Relaxed structures from a DFT study of the ligand transfer F* + Zn(CH3)2 → CH3* + ZnF(CH3), which hands CH3 to a top Hf atom (originally bonded to 5 F and 3 O) on fluorinated monoclinic HfO2(-111), with 18.3 F per nm²

They can include metastable forms and reference structures, such as a clean host or a free molecule. Learned potentials proposed many of the starting structures, and made any amorphous part.

A slab (C2F48H6Hf36O48Zn), relaxed in r2SCAN+rVV10 with the first 48 atoms held:
141
Lattice="11.8704 0 0 -4.9449 11.0328 0 0 0 27.5" pbc="T T F"
F 9.338 1.95 6.002
F 3.736 5.632 6
F -1.868 9.308 6
F 6.496 1.331 6.55
F 0.893 5.012 6.549
F 7.156 8.689 6.55
F 2.478 2.904 6.79
F 8.741 6.584 6.793
F 3.136 10.257 6.793
F -0.059 2.375 6.91
F 6.208 6.051 6.912
F 0.603 9.726 6.913
F 7.902 3.656 7.112
F 2.297 7.333 7.113
F -3.308 11.009 7.113
F 10.588 0.273 7.436
F 4.982 3.952 7.436
F -0.624 7.63 7.437
O 4.238 0.622 7.831
Hf 9.644 2.478 7.787
O -1.368 4.301 7.831
Hf 4.039 6.155 7.787
O 4.898 7.978 7.832
Hf -1.566 9.832 7.786
Hf 6.326 0.195 8.047
Hf 0.721 3.875 8.045
Hf 6.986 7.552 8.046
Hf 3.796 2.488 8.232
Hf -1.809 6.166 8.234
Hf 4.457 9.844 8.233
F 8.348 0.873 8.5
F 2.743 4.551 8.499
F -2.862 8.229 8.502
Hf 0.484 0.349 8.714
Hf 6.749 4.027 8.713
Hf 1.143 7.705 8.713
F 1.806 2.053 8.871
O 5.873 2.157 8.941
F 8.072 5.729 8.873
O 0.267 5.835 8.941
F 2.467 9.407 8.875
O 6.533 9.512 8.942
O -0.677 2.062 9.205
O 5.588 5.74 9.205
O -0.017 9.419 9.206
O 8.494 3.226 9.455
O 2.889 6.904 9.455
O -2.716 10.583 9.456
O 3.811 2.913 10.17
O -1.795 6.592 10.172
O 4.471 10.268 10.172
O 6.602 0.201 10.48
O 0.997 3.881 10.478
O 7.26 7.556 10.48
O 0.211 0.251 10.816
O 6.477 3.929 10.815
O 0.872 7.607 10.816
Hf 5.505 1.971 11.089
Hf -0.103 5.65 11.088
Hf 6.164 9.327 11.09
O 4.212 0.419 11.268
Hf -0.292 2.311 11.295
O -1.394 4.097 11.266
Hf 5.973 5.988 11.299
O 4.871 7.774 11.273
Hf 0.368 9.666 11.299
O 9.631 1.684 11.535
Hf 8.529 3.47 11.513
O 4.025 5.362 11.536
Hf 2.925 7.148 11.512
O -1.578 9.038 11.537
Hf -2.68 10.825 11.515
Hf 8.343 0.131 11.718
Hf 2.738 3.807 11.714
Hf -2.869 7.487 11.718
O 1.76 1.852 11.987
O 8.025 5.529 11.989
O 2.423 9.206 11.991
O 7.245 1.903 12.331
O 1.638 5.58 12.335
O -3.966 9.258 12.331
O 4.434 2.864 12.638
O -1.176 6.539 12.639
O 5.092 10.219 12.64
O -0.265 2.551 13.349
O 6.002 6.226 13.354
O 0.398 9.91 13.354
O 2.655 0.053 13.605
O 8.921 3.728 13.605
O 3.303 7.393 13.61
F 0.173 0.049 13.942
O 2.369 3.621 13.853
F 6.44 3.726 13.941
O -3.24 7.297 13.861
F 0.827 7.411 13.928
O 3.027 10.976 13.861
Hf 1.493 1.758 14.085
Hf 7.757 5.434 14.088
Hf 2.15 9.113 14.088
F 5.498 1.215 14.316
F -0.106 4.889 14.309
F 6.157 8.568 14.315
Hf 4.447 3.283 14.574
Hf -1.16 6.961 14.575
Hf 5.107 10.639 14.576
Hf 1.92 5.587 14.743
Hf 7.519 1.896 14.772
Hf -3.691 9.251 14.776
O 9.611 1.475 14.968
Hf -1.409 3.299 15.027
O 4.005 5.151 14.967
Hf 4.855 6.976 15.04
O -1.601 8.828 14.969
Hf -0.752 10.655 15.039
F 3.251 1.83 15.375
F -2.349 5.501 15.379
F 3.915 9.177 15.374
F 0.332 2.128 15.681
F 6.604 5.799 15.693
F 0.997 9.476 15.693
F 8.322 3.387 15.909
F 2.713 7.06 15.91
F -2.889 10.741 15.908
F 5.78 2.861 16.013
F 0.183 6.536 15.997
F 6.438 10.215 16.014
F 1.755 4.429 16.241
F 7.363 0.749 16.262
F 8.016 8.101 16.262
F 4.521 0.165 16.813
F -1.084 3.825 16.821
F 5.173 7.505 16.821
H 2.199 1.888 17.964
H 0.525 1.439 18.289
H 1.171 6.398 18.584
C 1.364 2.036 18.655
Zn 0.89 3.893 18.817
H -0.529 5.975 18.798
C 0.486 5.744 19.131
H 1.67 1.617 19.617
H 0.557 6.004 20.189

A slab (C2F48H6Hf36O48Zn), relaxed in r2SCAN+rVV10 with the first 48 atoms held:
141
Lattice="11.8704 0 0 -4.9449 11.0328 0 0 0 27.5" pbc="T T F"
F 9.338 1.95 6.002
F 3.736 5.632 6
F -1.868 9.308 6
F 6.496 1.331 6.55
F 0.893 5.012 6.549
F 7.156 8.689 6.55
F 2.478 2.904 6.79
F 8.741 6.584 6.793
F 3.136 10.257 6.793
F -0.059 2.375 6.91
F 6.208 6.051 6.912
F 0.603 9.726 6.913
F 7.902 3.656 7.112
F 2.297 7.333 7.113
F -3.308 11.009 7.113
F 10.588 0.273 7.436
F 4.982 3.952 7.436
F -0.624 7.63 7.437
O 4.238 0.622 7.831
Hf 9.644 2.478 7.787
O -1.368 4.301 7.831
Hf 4.039 6.155 7.787
O 4.898 7.978 7.832
Hf -1.566 9.832 7.786
Hf 6.326 0.195 8.047
Hf 0.721 3.875 8.045
Hf 6.986 7.552 8.046
Hf 3.796 2.488 8.232
Hf -1.809 6.166 8.234
Hf 4.457 9.844 8.233
F 8.348 0.873 8.5
F 2.743 4.551 8.499
F -2.862 8.229 8.502
Hf 0.484 0.349 8.714
Hf 6.749 4.027 8.713
Hf 1.143 7.705 8.713
F 1.806 2.053 8.871
O 5.873 2.157 8.941
F 8.072 5.729 8.873
O 0.267 5.835 8.941
F 2.467 9.407 8.875
O 6.533 9.512 8.942
O -0.677 2.062 9.205
O 5.588 5.74 9.205
O -0.017 9.419 9.206
O 8.494 3.226 9.455
O 2.889 6.904 9.455
O -2.716 10.583 9.456
O 3.811 2.912 10.169
O -1.794 6.592 10.17
O 4.472 10.268 10.176
O 6.603 0.202 10.484
O 0.995 3.878 10.475
O 7.26 7.56 10.48
O 0.211 0.25 10.817
O 6.476 3.927 10.815
O 0.871 7.607 10.815
Hf 5.503 1.973 11.089
Hf -0.101 5.648 11.087
Hf 6.162 9.328 11.093
O 4.211 0.42 11.27
Hf -0.293 2.311 11.297
O -1.395 4.096 11.262
Hf 5.973 5.988 11.296
O 4.871 7.775 11.275
Hf 0.369 9.666 11.299
O 9.631 1.684 11.537
Hf 8.53 3.471 11.513
O 4.026 5.362 11.532
Hf 2.923 7.146 11.512
O -1.578 9.04 11.538
Hf -2.68 10.826 11.513
Hf 8.344 0.13 11.723
Hf 2.737 3.809 11.713
Hf -2.866 7.484 11.714
O 1.76 1.852 11.987
O 8.022 5.529 11.985
O 2.423 9.204 11.99
O 7.245 1.902 12.338
O 1.637 5.579 12.327
O -3.964 9.259 12.336
O 4.429 2.868 12.634
O -1.171 6.537 12.635
O 5.091 10.221 12.651
O -0.263 2.561 13.351
O 5.999 6.224 13.353
O 0.403 9.914 13.353
O 2.645 0.047 13.609
O 8.923 3.737 13.6
O 3.305 7.388 13.607
O -3.235 7.292 13.845
F 0.167 0.062 13.929
O 2.366 3.626 13.855
F 6.436 3.727 13.937
F 0.83 7.405 13.935
O 3.028 10.971 13.865
Hf 1.49 1.762 14.084
Hf 7.756 5.434 14.088
Hf 2.151 9.11 14.086
F 5.481 1.225 14.307
F -0.107 4.895 14.319
F 6.162 8.562 14.302
Hf 4.439 3.285 14.573
Hf -1.159 6.956 14.573
Hf 5.111 10.639 14.59
Hf -3.678 9.255 14.741
Hf 7.512 1.898 14.755
Hf 1.918 5.582 14.766
O -1.589 8.826 14.947
O 9.603 1.476 14.961
Hf -1.414 3.301 15.032
O 4.005 5.155 14.972
Hf 4.858 6.977 15.028
Hf -0.747 10.656 15.041
F 3.241 1.831 15.378
F -2.356 5.505 15.382
F 3.928 9.158 15.354
F 0.333 2.113 15.69
F 6.599 5.801 15.692
F 1 9.47 15.693
F 8.308 3.389 15.897
F 2.721 7.064 15.917
F -2.864 10.72 15.915
F 5.759 2.879 16.015
F 0.177 6.544 16.011
F 6.503 10.188 15.986
F 7.294 0.764 16.238
F 8.038 8.084 16.221
F 1.755 4.431 16.255
F 4.523 0.159 16.818
F -1.099 3.818 16.818
F 5.19 7.521 16.818
H 9.63 0.265 17.538
H 3.592 9.918 17.791
C 4.397 10.504 18.241
Zn 5.905 9.409 18.726
H 7.378 7.386 18.907
H -3.518 8.856 18.95
H 3.962 11.025 19.098
C 7.425 8.402 19.306
H 7.484 8.34 20.395
